Relaxed structures: Fm-3m AgBr(100) on Pm-3m SrZrO3(100)

5 cells of AgBr(100) on 5 of SrZrO3(100), with [03-1] along [012]; the film is strained by +2.0% and +2.0% in the plane and −1.6% along its normal. The learned potential PET-MAD placed the film on the substrate, for up to three pairs of terminations. DFT then relaxed up to 6 Å on each side of the interface, with the rest of the substrate held and the rest of the film rigid, and the same atoms of each slab alone.

The interface (40 Ag, 40 Br, 75 O, 25 Sr and 25 Zr atoms), relaxed in r2SCAN+rVV10:
205
Lattice="4.1398 8.2797 0 -8.2797 4.1398 0 0 0 56" pbc="T T F"
Zr -2.072 2.065 7.353
O 0.002 2.064 7.366
O -6.204 4.136 7.365
O -2.064 4.136 7.365
Zr -6.212 6.205 7.353
O -4.138 6.204 7.366
Zr -2.072 6.205 7.353
O 0.002 6.204 7.366
Zr 2.068 6.205 7.353
O -6.204 8.276 7.365
O -2.064 8.276 7.365
O 2.075 8.276 7.365
O -4.138 10.344 7.366
Zr -2.072 10.345 7.353
O 0.002 10.344 7.366
Sr -4.148 4.134 9.186
Sr -0.008 4.134 9.186
Sr -4.148 8.274 9.186
Sr -0.008 8.274 9.186
Sr 4.132 8.274 9.186
O -2.065 2.068 9.306
O -6.205 6.208 9.306
O -2.065 6.208 9.306
O 2.075 6.208 9.306
O -2.065 10.348 9.306
O -4.136 2.07 11.393
Zr -2.069 2.069 11.398
O 0.004 2.07 11.393
O -6.196 4.139 11.395
O -2.056 4.139 11.395
Zr -6.209 6.209 11.398
O -4.136 6.21 11.393
Zr -2.069 6.209 11.398
O 0.004 6.21 11.393
Zr 2.071 6.209 11.398
O -6.196 8.279 11.395
O -2.056 8.279 11.395
O 2.084 8.279 11.395
O -4.136 10.35 11.393
Zr -2.069 10.349 11.398
Sr 0 0 13.444
O -2.07 2.07 13.444
Sr -4.14 4.14 13.444
Sr 0 4.14 13.444
O -6.21 6.21 13.444
O -2.07 6.21 13.444
O 2.07 6.21 13.444
Sr -4.14 8.28 13.444
Sr 0 8.28 13.444
O -2.07 10.35 13.444
O -4.14 2.07 15.514
Zr -2.07 2.07 15.514
O 0 2.07 15.514
O -6.21 4.14 15.514
O -2.07 4.14 15.514
O 2.07 4.14 15.514
Zr -6.21 6.21 15.514
O -4.14 6.21 15.514
Zr -2.07 6.21 15.514
O 0 6.21 15.514
Zr 2.07 6.21 15.514
O -2.07 8.28 15.514
O 2.07 8.28 15.514
O -4.14 10.35 15.514
Zr -2.07 10.35 15.514
Sr 0 0 17.584
O -2.07 2.07 17.584
Sr -4.14 4.14 17.584
Sr 0 4.14 17.584
O -6.21 6.21 17.584
O -2.07 6.21 17.584
O 2.07 6.21 17.584
Sr -4.14 8.28 17.584
Sr 0 8.28 17.584
O -2.07 10.35 17.584
O -4.14 2.07 19.653
Zr -2.07 2.07 19.653
O 0 2.07 19.653
O -6.21 4.14 19.653
O -2.07 4.14 19.653
O 2.07 4.14 19.653
Zr -6.21 6.21 19.653
O -4.14 6.21 19.653
Zr -2.07 6.21 19.653
O 0 6.21 19.653
Zr 2.07 6.21 19.653
O -2.07 8.28 19.653
O 2.07 8.28 19.653
O -4.14 10.35 19.653
Zr -2.07 10.35 19.653
Sr -4.19 4.16 21.614
Sr -4.158 8.254 21.611
Sr -0.005 8.268 21.577
O -2.284 1.876 21.731
O -5.88 6.262 21.666
O 2.111 6.379 21.688
Sr 3.993 8.273 21.699
Sr 0.015 4.19 21.753
O -2.224 6.405 21.756
O -1.913 10.143 21.758
O -0.01 2.036 23.36
O -6.07 4.123 23.5
O -2.176 4.145 23.531
O -0.014 6.341 23.527
O 1.951 4.135 23.585
Zr -6.248 6.195 23.706
O -4.146 10.18 23.654
Zr -2.09 2.084 23.817
Zr -2.095 6.204 23.844
Zr 2.067 6.225 23.779
Zr -2.089 10.303 23.841
O 2.195 8.277 24.018
O -4.148 6.284 24.114
O 0.009 10.223 24.169
O -2.11 8.27 24.268
Sr -4.442 4.136 25.545
Sr 0.147 4.101 25.623
Sr 0.035 7.976 25.637
Sr -4.375 8.364 25.599
Sr 0.026 0.218 25.735
O -6.488 6.185 25.724
O -1.564 2.275 25.798
O -1.547 5.923 25.84
O 1.93 5.937 25.782
O -2.306 10.924 25.794
Ag -2.433 5.503 27.764
Ag -2.001 2.56 27.936
Ag -2.209 10.377 27.951
Br -4.787 4.485 28.603
Br -3.395 7.973 28.581
Br 0.235 9.131 28.556
Br 3.787 7.699 28.7
Br 0.106 4.202 28.779
Ag 1.469 6.543 29.094
Ag -5.946 6.799 29.159
Ag -3.381 1.946 31.448
Ag -5.95 5.12 31.54
Ag 3.297 6.913 31.48
Ag -2.604 7.721 31.457
Br -2.092 10.565 31.508
Br -0.526 1.553 31.568
Ag -0.214 4.403 31.622
Br -3.004 4.871 31.585
Br 0.285 7.252 31.573
Br -5.53 8.184 31.562
Ag -0.497 1.513 34.351
Br -3.395 1.927 34.351
Br -0.083 4.411 34.351
Ag -2.981 4.825 34.351
Br -5.879 5.239 34.351
Br 3.228 6.895 34.351
Ag 0.331 7.309 34.351
Br -2.567 7.723 34.351
Ag -5.465 8.137 34.351
Ag -2.153 10.621 34.351
Br -0.497 1.513 37.173
Ag -3.395 1.927 37.173
Ag -0.083 4.411 37.173
Br -2.981 4.825 37.173
Ag -5.879 5.239 37.173
Ag 3.228 6.895 37.173
Br 0.331 7.309 37.173
Ag -2.567 7.723 37.173
Br -5.465 8.137 37.173
Br -2.153 10.621 37.173
Ag -0.497 1.513 39.996
Br -3.395 1.927 39.996
Br -0.083 4.411 39.996
Ag -2.981 4.825 39.996
Br -5.879 5.239 39.996
Br 3.228 6.895 39.996
Ag 0.331 7.309 39.996
Br -2.567 7.723 39.996
Ag -5.465 8.137 39.996
Ag -2.153 10.621 39.996
Br -0.497 1.513 42.819
Ag -3.395 1.927 42.819
Ag -0.083 4.411 42.819
Br -2.981 4.825 42.819
Ag -5.879 5.239 42.819
Ag 3.228 6.895 42.819
Br 0.331 7.309 42.819
Ag -2.567 7.723 42.819
Br -5.465 8.137 42.819
Br -2.153 10.621 42.819
Br -3.382 1.935 45.589
Br -0.07 4.419 45.589
Br -5.866 5.247 45.589
Br 3.241 6.903 45.589
Br -2.554 7.731 45.589
Ag -0.482 1.524 45.765
Ag -2.966 4.836 45.765
Ag 0.346 7.32 45.765
Ag -5.45 8.147 45.765
Ag -2.138 10.631 45.765
Ag -3.388 1.931 48.339
Ag -0.076 4.415 48.339
Ag -5.872 5.243 48.339
Ag 3.236 6.899 48.339
Ag -2.56 7.727 48.339
Br -0.491 1.518 48.587
Br -2.975 4.83 48.587
Br 0.337 7.314 48.587
Br -5.459 8.142 48.587
Br -2.147 10.626 48.587

The strained slab of Fm-3m AgBr(100) alone (40 Ag and 40 Br atoms), relaxed in r2SCAN+rVV10:
80
Lattice="4.1398 8.2797 0 -8.2797 4.1398 0 0 0 33.6" pbc="T T F"
Br -3.582 2.456 6.825
Br -0.248 4.971 6.826
Br -6.061 5.802 6.818
Br 3.06 7.405 6.844
Br -2.728 8.252 6.834
Ag -0.776 2.301 7.211
Ag -3.244 5.573 7.189
Ag 0.107 8.024 7.161
Ag -5.694 8.841 7.158
Ag -2.4 11.391 7.196
Ag -3.411 1.919 9.627
Ag -0.097 4.413 9.626
Ag -5.892 5.233 9.62
Ag 3.206 6.889 9.642
Ag -2.589 7.719 9.63
Br -0.506 1.527 9.808
Br -2.995 4.832 9.806
Br 0.305 7.335 9.811
Br -5.485 8.153 9.809
Br -2.169 10.64 9.81
Ag -0.528 1.557 12.574
Br -3.426 1.97 12.574
Br -0.114 4.454 12.574
Ag -3.012 4.868 12.574
Br -5.91 5.282 12.574
Br 3.198 6.938 12.574
Ag 0.3 7.352 12.574
Br -2.598 7.766 12.574
Ag -5.496 8.18 12.574
Ag -2.184 10.664 12.574
Br -0.528 1.557 15.397
Ag -3.426 1.97 15.397
Ag -0.114 4.454 15.397
Br -3.012 4.868 15.397
Ag -5.91 5.282 15.397
Ag 3.198 6.938 15.397
Br 0.3 7.352 15.397
Ag -2.598 7.766 15.397
Br -5.496 8.18 15.397
Br -2.184 10.664 15.397
Ag -0.528 1.557 18.22
Br -3.426 1.97 18.22
Br -0.114 4.454 18.22
Ag -3.012 4.868 18.22
Br -5.91 5.282 18.22
Br 3.198 6.938 18.22
Ag 0.3 7.352 18.22
Br -2.598 7.766 18.22
Ag -5.496 8.18 18.22
Ag -2.184 10.664 18.22
Br -0.528 1.557 21.042
Ag -3.426 1.97 21.042
Ag -0.114 4.454 21.042
Br -3.012 4.868 21.042
Ag -5.91 5.282 21.042
Ag 3.198 6.938 21.042
Br 0.3 7.352 21.042
Ag -2.598 7.766 21.042
Br -5.496 8.18 21.042
Br -2.184 10.664 21.042
Br -3.413 1.978 23.812
Br -0.101 4.462 23.812
Br -5.897 5.29 23.812
Br 3.211 6.946 23.812
Br -2.585 7.774 23.812
Ag -0.513 1.567 23.988
Ag -2.996 4.879 23.988
Ag 0.315 7.363 23.988
Ag -5.48 8.191 23.988
Ag -2.169 10.674 23.988
Ag -3.418 1.974 26.562
Ag -0.106 4.458 26.562
Ag -5.902 5.286 26.562
Ag 3.205 6.942 26.562
Ag -2.59 7.77 26.562
Br -0.522 1.562 26.811
Br -3.006 4.873 26.811
Br 0.306 7.357 26.811
Br -5.489 8.185 26.811
Br -2.178 10.669 26.811

The interface (40 Ag, 40 Br, 75 O, 25 Sr and 25 Zr atoms), relaxed in r2SCAN+rVV10:
205
Lattice="4.1398 8.2797 0 -8.2797 4.1398 0 0 0 56" pbc="T T F"
O -2.088 2.053 7.476
O -6.228 6.193 7.476
O -2.088 6.193 7.476
O 2.052 6.193 7.476
O -2.088 10.333 7.476
Sr -8.268 4.151 7.787
Sr -4.128 4.151 7.787
Sr 0.012 4.151 7.787
Sr -4.128 8.29 7.787
Sr 0.012 8.29 7.787
Zr -2.071 2.069 9.501
Zr -6.21 6.209 9.501
Zr -2.071 6.209 9.501
Zr 2.069 6.209 9.501
Zr -2.071 10.349 9.501
O -0.002 2.063 9.558
O -6.213 4.137 9.558
O -2.073 4.137 9.558
O 2.067 4.137 9.558
O -4.142 6.203 9.558
O -0.003 6.203 9.558
O -2.073 8.277 9.558
O 2.067 8.277 9.558
O -4.142 10.342 9.558
O -0.002 10.342 9.558
O -2.07 2.069 11.633
O -6.21 6.209 11.633
O -2.07 6.209 11.633
O 2.069 6.209 11.633
O -2.07 10.348 11.633
Sr -4.14 4.137 11.694
Sr 0 4.137 11.694
Sr -4.14 8.277 11.694
Sr 0 8.277 11.694
Sr -4.14 12.417 11.694
O -4.14 2.07 13.689
Zr -2.07 2.07 13.689
O 0 2.07 13.689
O -6.21 4.14 13.689
O -2.07 4.14 13.689
O 2.07 4.14 13.689
Zr -6.21 6.21 13.689
O -4.14 6.21 13.689
Zr -2.07 6.21 13.689
O 0 6.21 13.689
Zr 2.07 6.21 13.689
O -2.07 8.28 13.689
O 2.07 8.28 13.689
O -4.14 10.35 13.689
Zr -2.07 10.35 13.689
Sr 0 0 15.759
O -2.07 2.07 15.759
Sr -4.14 4.14 15.759
Sr 0 4.14 15.759
O -6.21 6.21 15.759
O -2.07 6.21 15.759
O 2.07 6.21 15.759
Sr -4.14 8.28 15.759
Sr 0 8.28 15.759
O -2.07 10.35 15.759
O -4.14 2.07 17.829
Zr -2.07 2.07 17.829
O 0 2.07 17.829
O -6.21 4.14 17.829
O -2.07 4.14 17.829
O 2.07 4.14 17.829
Zr -6.21 6.21 17.829
O -4.14 6.21 17.829
Zr -2.07 6.21 17.829
O 0 6.21 17.829
Zr 2.07 6.21 17.829
O -2.07 8.28 17.829
O 2.07 8.28 17.829
O -4.14 10.35 17.829
Zr -2.07 10.35 17.829
Sr 0 0 19.899
O -2.07 2.07 19.899
Sr -4.14 4.14 19.899
Sr 0 4.14 19.899
O -6.21 6.21 19.899
O -2.07 6.21 19.899
O 2.07 6.21 19.899
Sr -4.14 8.28 19.899
Sr 0 8.28 19.899
O -2.07 10.35 19.899
O -4.155 2.231 21.741
O -6.077 8.287 21.668
O 0 6.167 21.804
O -2.268 8.276 21.769
Zr -2.103 2.056 21.95
Zr 2.056 6.168 21.948
O 2.092 8.259 21.926
O -0.02 2.126 22.032
O -6.357 4.144 22.049
Zr -6.209 6.223 21.959
Zr -2.052 6.226 21.955
Zr -2.069 10.342 21.953
O -4.133 6.009 22.064
O -2.004 4.139 22.16
O -4.153 10.378 22.223
O -6.203 6.838 23.944
O -2.386 1.862 24.027
Sr -4.062 4.045 23.973
Sr -0.052 4.144 23.999
O -1.804 6.529 24.039
Sr -4.027 8.264 23.988
Sr 3.989 8.264 23.99
O -1.701 9.986 23.992
O 1.765 6.025 24.094
Sr 0.068 8.206 24.36
O -6.251 4.157 25.242
O -0.02 2.033 25.589
O -2.027 4.164 25.625
O -4.142 6.135 25.587
O -4.142 10.342 25.59
Zr -6.214 6.173 25.791
Zr -2.072 10.444 25.877
Zr -2.038 2.118 25.977
Zr -2.131 6.208 25.992
Zr 2.105 6.094 26.068
O 2.095 8.235 26.081
O -4.143 2.273 26.21
O -2.129 8.342 26.188
O -0.008 6.185 26.318
O -6.224 8.17 26.44
Ag -4.002 3.25 28.409
Br -6.562 4.307 28.361
Ag 2.954 8.489 28.35
Ag -2.643 8.708 28.46
Ag -0.127 5.873 28.58
Br -1.053 2.923 28.656
Ag 1.699 3.457 28.678
Br -3.116 5.977 28.707
Br -5.066 9.969 28.809
Br 0.111 8.731 28.944
Ag -6.5 3.844 31.283
Br -0.217 5.758 31.343
Br -6.092 6.803 31.285
Ag -0.825 2.982 31.483
Br -3.721 3.502 31.462
Ag 2.645 5.536 31.522
Ag -3.189 6.357 31.48
Br 3.156 8.441 31.491
Br -2.74 9.196 31.47
Ag 0.197 8.816 31.582
Br -0.678 3.027 34.262
Ag -3.575 3.441 34.262
Br -6.473 3.855 34.262
Br 2.634 5.511 34.262
Ag -0.264 5.925 34.262
Br -3.162 6.339 34.262
Ag -6.059 6.753 34.262
Ag 3.048 8.409 34.262
Br 0.15 8.823 34.262
Ag -2.748 9.237 34.262
Ag -0.678 3.027 37.085
Br -3.575 3.441 37.085
Ag -6.473 3.855 37.085
Ag 2.634 5.511 37.085
Br -0.264 5.925 37.085
Ag -3.162 6.339 37.085
Br -6.059 6.753 37.085
Br 3.048 8.409 37.085
Ag 0.15 8.823 37.085
Br -2.748 9.237 37.085
Br -0.678 3.027 39.908
Ag -3.575 3.441 39.908
Br -6.473 3.855 39.908
Br 2.634 5.511 39.908
Ag -0.264 5.925 39.908
Br -3.162 6.339 39.908
Ag -6.059 6.753 39.908
Ag 3.048 8.409 39.908
Br 0.15 8.823 39.908
Ag -2.748 9.237 39.908
Ag -0.678 3.027 42.73
Br -3.575 3.441 42.73
Ag -6.473 3.855 42.73
Ag 2.634 5.511 42.73
Br -0.264 5.925 42.73
Ag -3.162 6.339 42.73
Br -6.059 6.753 42.73
Br 3.048 8.409 42.73
Ag 0.15 8.823 42.73
Br -2.748 9.237 42.73
Br -0.665 3.035 45.501
Br -6.46 3.863 45.501
Br 2.647 5.519 45.501
Br -3.148 6.347 45.501
Br 0.163 8.831 45.501
Ag -3.56 3.451 45.676
Ag -0.248 5.935 45.676
Ag -6.044 6.763 45.676
Ag 3.063 8.419 45.676
Ag -2.732 9.247 45.676
Ag -0.67 3.031 48.25
Ag -6.466 3.859 48.25
Ag 2.642 5.515 48.25
Ag -3.154 6.343 48.25
Ag 0.158 8.827 48.25
Br -3.569 3.446 48.499
Br -0.258 5.93 48.499
Br -6.053 6.758 48.499
Br 3.054 8.414 48.499
Br -2.741 9.242 48.499
